Relaxed structures: Fm-3m PtIn2(111) on P63/mmc BN(0001)

4 cells of PtIn2(111) on 13 of BN(0001), with [01-1] along [7-5-20]; the film is strained by −0.1% and −0.1% in the plane and +0.3% along its normal. The learned potential PET-MAD placed the film on the substrate, for up to three pairs of terminations. DFT then relaxed up to 6 Å on each side of the interface, with the rest of the substrate held and the rest of the film rigid, and the same atoms of each slab alone.

The interface (78 B, 32 In, 78 N and 16 Pt atoms), relaxed in r2SCAN+rVV10:
204
Lattice="-2.5023 8.6682 0 -6.2557 -6.5011 0 0 0 46.08" pbc="T T F"
B -6.239 -5.056 6.77
N -6.239 -3.612 6.77
N -3.737 -3.611 6.77
B -4.988 -2.889 6.77
N -7.49 -1.444 6.77
N -4.988 -1.444 6.77
N -2.486 -1.444 6.77
B -6.239 -0.722 6.77
B -3.737 -0.722 6.77
B -1.234 -0.722 6.77
N -6.239 0.723 6.77
N -3.737 0.723 6.77
N -1.235 0.723 6.77
B -7.49 1.445 6.77
B -4.988 1.445 6.77
B -2.486 1.445 6.77
N -7.49 2.89 6.77
N -4.988 2.89 6.77
N -2.486 2.89 6.77
B -6.239 3.612 6.77
B -3.737 3.612 6.77
B -1.235 3.612 6.77
N -3.737 5.057 6.77
B -4.988 5.779 6.77
B -2.486 5.779 6.77
N -2.486 7.224 6.77
N -6.266 -5.066 10.093
B -6.265 -3.621 10.093
B -3.763 -3.621 10.093
N -5.014 -2.898 10.093
B -7.516 -1.454 10.093
B -5.014 -1.454 10.093
B -2.512 -1.454 10.093
N -6.266 -0.732 10.093
N -3.763 -0.732 10.093
N -1.261 -0.732 10.093
B -6.265 0.713 10.093
B -3.763 0.713 10.093
B -1.261 0.713 10.093
N -7.517 1.436 10.093
N -5.014 1.436 10.093
N -2.512 1.436 10.093
B -7.516 2.88 10.093
B -5.014 2.88 10.093
B -2.512 2.88 10.093
N -6.266 3.603 10.093
N -3.763 3.603 10.093
N -1.261 3.603 10.093
B -3.763 5.047 10.093
N -5.014 5.77 10.093
N -2.512 5.77 10.093
B -2.512 7.214 10.093
B -6.256 -5.056 13.462
N -6.256 -3.612 13.462
N -3.753 -3.612 13.462
B -5.005 -2.889 13.462
N -7.507 -1.445 13.462
N -5.005 -1.445 13.462
N -2.502 -1.445 13.462
B -6.256 -0.722 13.462
B -3.753 -0.722 13.462
B -1.251 -0.722 13.462
N -6.256 0.722 13.462
N -3.753 0.722 13.462
N -1.251 0.722 13.462
B -7.507 1.445 13.462
B -5.005 1.445 13.462
B -2.502 1.445 13.462
N -7.507 2.889 13.462
N -5.005 2.889 13.462
N -2.502 2.889 13.462
B -6.256 3.612 13.462
B -3.753 3.612 13.462
B -1.251 3.612 13.462
N -3.753 5.056 13.462
B -5.005 5.779 13.462
B -2.502 5.779 13.462
N -2.502 7.223 13.462
N -6.256 -5.056 16.697
B -6.256 -3.612 16.697
B -3.753 -3.612 16.697
N -5.005 -2.889 16.697
B -7.507 -1.445 16.697
B -5.005 -1.445 16.697
B -2.502 -1.445 16.697
N -6.256 -0.722 16.697
N -3.753 -0.722 16.697
N -1.251 -0.722 16.697
B -6.256 0.722 16.697
B -3.753 0.722 16.697
B -1.251 0.722 16.697
N -7.507 1.445 16.697
N -5.005 1.445 16.697
N -2.502 1.445 16.697
B -7.507 2.889 16.697
B -5.005 2.889 16.697
B -2.502 2.889 16.697
N -6.256 3.612 16.697
N -3.753 3.612 16.697
N -1.251 3.612 16.697
B -3.753 5.056 16.697
N -5.005 5.779 16.697
N -2.502 5.779 16.697
B -2.502 7.223 16.697
B -6.259 -5.055 20.037
N -6.26 -3.61 20.036
N -3.757 -3.61 20.035
B -5.008 -2.887 20.035
N -7.511 -1.443 20.036
N -5.008 -1.443 20.036
N -2.506 -1.443 20.035
B -6.26 -0.72 20.036
B -3.757 -0.72 20.036
B -1.255 -0.721 20.036
N -6.26 0.724 20.035
N -3.757 0.724 20.036
N -1.255 0.724 20.036
B -7.511 1.447 20.035
B -5.008 1.447 20.035
B -2.506 1.446 20.036
N -7.511 2.891 20.035
N -5.008 2.891 20.035
N -2.506 2.891 20.036
B -6.26 3.614 20.035
B -3.757 3.614 20.036
B -1.255 3.614 20.036
N -3.757 5.058 20.036
B -5.008 5.781 20.035
B -2.506 5.78 20.036
N -2.506 7.225 20.035
N -6.293 -5.049 23.331
B -5.041 -1.434 23.343
N -6.293 -0.715 23.336
N -3.79 -0.714 23.341
B -6.292 0.729 23.345
B -1.284 0.728 23.35
N -5.042 1.452 23.346
B -7.545 2.899 23.346
N -3.79 3.619 23.336
B -3.792 5.063 23.338
N -5.043 5.786 23.341
N -2.54 5.787 23.348
B -6.295 -3.606 23.357
B -3.789 -3.605 23.354
N -5.042 -2.881 23.359
B -7.543 -1.437 23.357
B -2.54 -1.437 23.355
N -1.288 -0.715 23.353
B -3.793 0.729 23.352
N -7.544 1.453 23.35
N -2.539 1.452 23.367
B -5.04 2.897 23.351
B -2.54 2.9 23.36
N -6.292 3.619 23.353
N -1.289 3.62 23.366
B -2.54 7.232 23.353
In -5.381 -2.212 26.633
In -2.256 1.046 26.63
In -6.635 2.127 26.632
In -3.503 5.378 26.636
Pt -6.018 -4.769 27.469
Pt -2.887 -1.516 27.468
Pt -7.263 -0.435 27.476
Pt -4.14 2.82 27.473
In -4.764 0.283 28.367
In -1.639 3.531 28.368
In -6.02 4.617 28.368
In -2.889 7.866 28.367
In -5.998 -4.694 30.205
In -2.87 -1.444 30.204
In -7.249 -0.359 30.209
In -4.122 2.892 30.208
Pt -4.748 0.353 31.132
Pt -1.621 3.603 31.133
Pt -6.001 4.688 31.133
Pt -2.873 7.938 31.133
In -5.378 -2.189 32.061
In -2.25 1.062 32.061
In -6.629 2.145 32.061
In -3.501 5.396 32.061
In -4.752 0.34 33.902
In -1.625 3.59 33.902
In -6.004 4.674 33.902
In -2.876 7.924 33.902
Pt -5.378 -2.189 34.83
Pt -2.251 1.062 34.83
Pt -6.63 2.146 34.83
Pt -3.502 5.396 34.83
In -6.003 -4.714 35.749
In -2.876 -1.463 35.749
In -7.255 -0.38 35.749
In -4.127 2.871 35.749
In -5.374 -2.183 37.587
In -2.246 1.068 37.587
In -6.625 2.152 37.587
In -3.497 5.402 37.587
Pt -5.999 -4.711 38.517
Pt -2.871 -1.46 38.517
Pt -7.25 -0.377 38.517
Pt -4.122 2.874 38.517
In -4.749 0.345 39.357
In -1.621 3.596 39.357
In -6 4.68 39.357
In -2.872 7.93 39.357

The strained slab of Fm-3m PtIn2(111) alone (32 In and 16 Pt atoms), relaxed in r2SCAN+rVV10:
48
Lattice="-2.5023 8.6682 0 -6.2557 -6.5011 0 0 0 25.92" pbc="T T F"
In -5.391 -2.215 6.54
In -2.263 1.036 6.54
In -6.642 2.119 6.54
In -3.514 5.37 6.541
Pt -6.024 -4.776 7.442
Pt -2.896 -1.526 7.442
Pt -7.275 -0.442 7.442
Pt -4.148 2.809 7.442
In -4.775 0.275 8.344
In -1.647 3.526 8.344
In -6.026 4.609 8.344
In -2.898 7.86 8.344
In -6.008 -4.705 10.173
In -2.88 -1.455 10.173
In -7.259 -0.371 10.173
In -4.131 2.88 10.173
Pt -4.76 0.34 11.107
Pt -1.632 3.591 11.107
Pt -6.011 4.675 11.107
Pt -2.883 7.925 11.107
In -5.389 -2.203 12.031
In -2.261 1.047 12.031
In -6.64 2.131 12.031
In -3.512 5.381 12.031
In -4.763 0.325 13.872
In -1.635 3.576 13.872
In -6.014 4.66 13.872
In -2.886 7.91 13.872
Pt -5.389 -2.203 14.8
Pt -2.261 1.048 14.8
Pt -6.64 2.131 14.8
Pt -3.512 5.382 14.8
In -6.014 -4.728 15.72
In -2.886 -1.478 15.72
In -7.265 -0.394 15.72
In -4.137 2.857 15.72
In -5.385 -2.197 17.557
In -2.257 1.054 17.557
In -6.636 2.137 17.557
In -3.508 5.388 17.557
Pt -6.009 -4.725 18.488
Pt -2.881 -1.475 18.488
Pt -7.261 -0.391 18.488
Pt -4.133 2.86 18.488
In -4.759 0.331 19.327
In -1.632 3.582 19.327
In -6.011 4.665 19.327
In -2.883 7.916 19.327
